Relaxed structures from a DFT study of MoO2Br2 adsorbed on Mo(110)

They can include metastable forms and reference structures, such as a clean host or a free molecule. Learned potentials proposed many of the starting structures, and made any amorphous part.

A slab (Br2Mo65O2), relaxed in rev-vdW-DF2 with the first 32 atoms held:
69
Lattice="10.9074 0 0 -3.6358 10.2836 0 0 0 22.5" pbc="T T F"
Mo 0 0 6
Mo 2.727 0 6
Mo 5.454 0 6
Mo 8.181 0 6
Mo -0.909 2.571 6
Mo 1.818 2.571 6
Mo 4.545 2.571 6
Mo 7.272 2.571 6
Mo -1.818 5.142 6
Mo 0.909 5.142 6
Mo 3.636 5.142 6
Mo 6.363 5.142 6
Mo -2.727 7.713 6
Mo 0 7.713 6
Mo 2.727 7.713 6
Mo 5.454 7.713 6
Mo 0.909 1.285 8.226
Mo 3.636 1.285 8.226
Mo 6.363 1.285 8.226
Mo 9.089 1.285 8.226
Mo 0 3.856 8.226
Mo 2.727 3.856 8.226
Mo 5.454 3.856 8.226
Mo 8.181 3.856 8.226
Mo -0.909 6.427 8.226
Mo 1.818 6.427 8.226
Mo 4.545 6.427 8.226
Mo 7.272 6.427 8.226
Mo -1.818 8.998 8.226
Mo 0.909 8.998 8.226
Mo 3.636 8.998 8.226
Mo 6.363 8.998 8.226
Mo 5.452 0.018 10.449
Mo 4.571 2.612 10.421
Mo 7.287 2.586 10.442
Mo 3.634 5.163 10.45
Mo 8.17 7.684 10.446
Mo -0.001 0.001 10.48
Mo 8.165 0.01 10.464
Mo -0.899 2.563 10.462
Mo 1.826 2.572 10.476
Mo -1.804 5.122 10.457
Mo 0.912 5.134 10.475
Mo 6.368 5.146 10.472
Mo -0.024 7.697 10.475
Mo 2.723 7.722 10.47
Mo 5.437 7.729 10.478
Mo -0.91 10.267 10.471
Mo 6.381 1.278 12.626
Mo 9.066 1.297 12.586
Mo 3.687 1.371 12.569
Mo 0 3.853 12.604
Mo 5.477 3.859 12.551
Mo 8.213 3.87 12.611
Mo 1.903 6.322 12.597
Mo 4.542 6.429 12.619
Mo 7.29 6.418 12.563
Mo -1.887 8.963 12.646
Mo 6.304 8.997 12.608
Mo 0.832 1.248 12.724
Mo 2.682 3.854 12.697
Mo -0.876 6.458 12.705
Mo 0.931 8.94 12.673
Mo 3.629 8.946 12.659
O -0.531 8.134 14.026
O -2.521 10.205 14.264
Mo -0.53 10.234 14.463
Br 2.266 9.997 14.89
Br 3.206 2.561 15.076

A slab (Br2Mo65O2), relaxed in rev-vdW-DF2 with the first 32 atoms held:
69
Lattice="10.9074 0 0 -3.6358 10.2836 0 0 0 22.5" pbc="T T F"
Mo 0 0 6
Mo 2.727 0 6
Mo 5.454 0 6
Mo 8.181 0 6
Mo -0.909 2.571 6
Mo 1.818 2.571 6
Mo 4.545 2.571 6
Mo 7.272 2.571 6
Mo -1.818 5.142 6
Mo 0.909 5.142 6
Mo 3.636 5.142 6
Mo 6.363 5.142 6
Mo -2.727 7.713 6
Mo 0 7.713 6
Mo 2.727 7.713 6
Mo 5.454 7.713 6
Mo 0.909 1.285 8.226
Mo 3.636 1.285 8.226
Mo 6.363 1.285 8.226
Mo 9.089 1.285 8.226
Mo 0 3.856 8.226
Mo 2.727 3.856 8.226
Mo 5.454 3.856 8.226
Mo 8.181 3.856 8.226
Mo -0.909 6.427 8.226
Mo 1.818 6.427 8.226
Mo 4.545 6.427 8.226
Mo 7.272 6.427 8.226
Mo -1.818 8.998 8.226
Mo 0.909 8.998 8.226
Mo 3.636 8.998 8.226
Mo 6.363 8.998 8.226
Mo -0.002 0.022 10.45
Mo 4.535 2.542 10.446
Mo -1.819 5.16 10.449
Mo 0.016 7.728 10.443
Mo -2.701 7.755 10.421
Mo 2.732 0.005 10.472
Mo -0.913 2.58 10.47
Mo 1.802 2.588 10.479
Mo 7.248 2.556 10.476
Mo 3.636 5.143 10.48
Mo 6.362 5.125 10.472
Mo 0.894 5.152 10.463
Mo 2.737 7.705 10.463
Mo 5.462 7.714 10.476
Mo 1.832 10.264 10.457
Mo 4.548 10.277 10.476
Mo 9.175 1.181 12.598
Mo 0.906 1.288 12.619
Mo 3.655 1.277 12.564
Mo 5.385 3.822 12.647
Mo 2.668 3.855 12.608
Mo -0.889 6.421 12.625
Mo 1.796 6.439 12.586
Mo 7.325 6.515 12.568
Mo -1.795 9.002 12.55
Mo 0.942 9.012 12.611
Mo 3.636 8.994 12.604
Mo 6.395 1.317 12.706
Mo -0.006 3.804 12.658
Mo 8.202 3.8 12.673
Mo 4.469 6.39 12.724
Mo 6.317 8.997 12.697
O 6.743 2.994 14.027
O 4.755 5.066 14.266
Mo 6.745 5.093 14.464
Br -1.368 4.853 14.89
Br 6.849 7.705 15.074

A slab (Br2Mo65O2), relaxed in rev-vdW-DF2 with the first 32 atoms held:
69
Lattice="10.9074 0 0 -3.6358 10.2836 0 0 0 22.5" pbc="T T F"
Mo 0 0 6
Mo 2.727 0 6
Mo 5.454 0 6
Mo 8.181 0 6
Mo -0.909 2.571 6
Mo 1.818 2.571 6
Mo 4.545 2.571 6
Mo 7.272 2.571 6
Mo -1.818 5.142 6
Mo 0.909 5.142 6
Mo 3.636 5.142 6
Mo 6.363 5.142 6
Mo -2.727 7.713 6
Mo 0 7.713 6
Mo 2.727 7.713 6
Mo 5.454 7.713 6
Mo 0.909 1.285 8.226
Mo 3.636 1.285 8.226
Mo 6.363 1.285 8.226
Mo 9.089 1.285 8.226
Mo 0 3.856 8.226
Mo 2.727 3.856 8.226
Mo 5.454 3.856 8.226
Mo 8.181 3.856 8.226
Mo -0.909 6.427 8.226
Mo 1.818 6.427 8.226
Mo 4.545 6.427 8.226
Mo 7.272 6.427 8.226
Mo -1.818 8.998 8.226
Mo 0.909 8.998 8.226
Mo 3.636 8.998 8.226
Mo 6.363 8.998 8.226
Mo 3.656 5.17 10.425
Mo 8.176 7.694 10.444
Mo 4.529 10.273 10.444
Mo 7.248 10.25 10.437
Mo 5.437 0.006 10.484
Mo 1.817 2.57 10.472
Mo 4.561 2.585 10.462
Mo 7.281 2.566 10.478
Mo 10.001 2.556 10.465
Mo -1.807 5.128 10.484
Mo 6.392 5.129 10.459
Mo 0.917 5.162 10.462
Mo -0.008 7.72 10.478
Mo 2.705 7.736 10.459
Mo 5.451 7.708 10.471
Mo -0.924 10.281 10.465
Mo 2.784 3.937 12.542
Mo 4.553 6.439 12.536
Mo 0.87 1.229 12.599
Mo 6.447 1.222 12.589
Mo 8.131 3.89 12.617
Mo 7.259 6.415 12.632
Mo -0.997 6.486 12.589
Mo 0.957 8.962 12.617
Mo 3.629 8.983 12.632
Mo 6.364 9 12.563
Mo 3.65 1.303 12.729
Mo 9.098 1.304 12.662
Mo 5.455 3.802 12.696
Mo 0.011 3.875 12.729
Mo 1.766 6.411 12.696
Mo -1.803 9.012 12.662
O 3.942 2.978 14.023
O 1.493 4.71 14.023
Mo 1.869 2.644 14.451
Br 2.563 0.134 15.02
Br -0.729 2.462 15.02

A slab (Br2Mo65O2), relaxed in rev-vdW-DF2 with the first 32 atoms held:
69
Lattice="10.9074 0 0 -3.6358 10.2836 0 0 0 22.5" pbc="T T F"
Mo 0 0 6
Mo 2.727 0 6
Mo 5.454 0 6
Mo 8.181 0 6
Mo -0.909 2.571 6
Mo 1.818 2.571 6
Mo 4.545 2.571 6
Mo 7.272 2.571 6
Mo -1.818 5.142 6
Mo 0.909 5.142 6
Mo 3.636 5.142 6
Mo 6.363 5.142 6
Mo -2.727 7.713 6
Mo 0 7.713 6
Mo 2.727 7.713 6
Mo 5.454 7.713 6
Mo 0.909 1.285 8.226
Mo 3.636 1.285 8.226
Mo 6.363 1.285 8.226
Mo 9.089 1.285 8.226
Mo 0 3.856 8.226
Mo 2.727 3.856 8.226
Mo 5.454 3.856 8.226
Mo 8.181 3.856 8.226
Mo -0.909 6.427 8.226
Mo 1.818 6.427 8.226
Mo 4.545 6.427 8.226
Mo 7.272 6.427 8.226
Mo -1.818 8.998 8.226
Mo 0.909 8.998 8.226
Mo 3.636 8.998 8.226
Mo 6.363 8.998 8.226
Mo 8.193 0 10.437
Mo 7.3 2.612 10.446
Mo 6.389 5.158 10.448
Mo 5.447 7.72 10.438
Mo 1.763 10.237 10.407
Mo 10.891 0.019 10.464
Mo -0.908 2.577 10.473
Mo 1.842 2.557 10.499
Mo 4.55 2.559 10.483
Mo -1.795 5.146 10.469
Mo 0.913 5.131 10.461
Mo 3.638 5.127 10.477
Mo -2.729 7.723 10.482
Mo -0.008 7.685 10.466
Mo 2.718 7.707 10.46
Mo -0.921 10.27 10.473
Mo 6.399 1.177 12.471
Mo 0.886 1.283 12.611
Mo -0.005 3.848 12.611
Mo -0.897 6.407 12.593
Mo 1.816 6.397 12.613
Mo 4.539 6.473 12.592
Mo 7.268 6.464 12.562
Mo 3.664 8.941 12.598
Mo -1.816 9.013 12.58
Mo 0.938 8.995 12.63
Mo 6.327 9.019 12.601
Mo 8.169 3.831 12.7
Mo 2.689 3.897 12.675
Mo 5.438 4.009 12.703
Mo 9.115 1.234 12.76
Mo 3.6 1.283 12.766
O 4.059 2.996 13.998
O 6.842 3.917 14.273
Mo 5.944 2.14 14.507
Br 4.3 0.025 15.08
Br 8.305 1.303 15.34

A slab (Br2Mo65O2), relaxed in rev-vdW-DF2 with the first 32 atoms held:
69
Lattice="10.9074 0 0 -3.6358 10.2836 0 0 0 22.5" pbc="T T F"
Mo 0 0 6
Mo 2.727 0 6
Mo 5.454 0 6
Mo 8.181 0 6
Mo -0.909 2.571 6
Mo 1.818 2.571 6
Mo 4.545 2.571 6
Mo 7.272 2.571 6
Mo -1.818 5.142 6
Mo 0.909 5.142 6
Mo 3.636 5.142 6
Mo 6.363 5.142 6
Mo -2.727 7.713 6
Mo 0 7.713 6
Mo 2.727 7.713 6
Mo 5.454 7.713 6
Mo 0.909 1.285 8.226
Mo 3.636 1.285 8.226
Mo 6.363 1.285 8.226
Mo 9.089 1.285 8.226
Mo 0 3.856 8.226
Mo 2.727 3.856 8.226
Mo 5.454 3.856 8.226
Mo 8.181 3.856 8.226
Mo -0.909 6.427 8.226
Mo 1.818 6.427 8.226
Mo 4.545 6.427 8.226
Mo 7.272 6.427 8.226
Mo -1.818 8.998 8.226
Mo 0.909 8.998 8.226
Mo 3.636 8.998 8.226
Mo 6.363 8.998 8.226
Mo 8.208 0.023 10.434
Mo 7.281 2.586 10.437
Mo 0.896 5.109 10.434
Mo 9.078 5.128 10.436
Mo 5.451 0.012 10.454
Mo 1.842 2.55 10.458
Mo -0.889 2.557 10.469
Mo 4.548 2.56 10.48
Mo 3.629 5.137 10.496
Mo 6.355 5.147 10.47
Mo -2.716 7.713 10.481
Mo -0.012 7.711 10.453
Mo 2.725 7.714 10.463
Mo 5.456 7.72 10.496
Mo -3.608 10.268 10.458
Mo -0.903 10.28 10.477
Mo 0.019 3.838 12.55
Mo 0.928 1.27 12.637
Mo 9.114 1.271 12.55
Mo 3.597 1.352 12.609
Mo 5.545 3.826 12.588
Mo 8.217 3.83 12.612
Mo 7.33 6.349 12.588
Mo 1.756 6.407 12.564
Mo -1.894 9.01 12.607
Mo 3.635 9.064 12.565
Mo 6.386 1.264 12.661
Mo 2.805 3.902 12.726
Mo -0.881 6.412 12.664
Mo 6.344 8.909 12.728
Mo 0.936 8.98 12.683
Mo 4.664 6.343 12.781
O 3.088 5.628 14.026
O 4.811 8.067 14.028
Mo 2.71 7.724 14.447
Br 5.763 0.007 15.012
Br 0.102 7.394 15.02
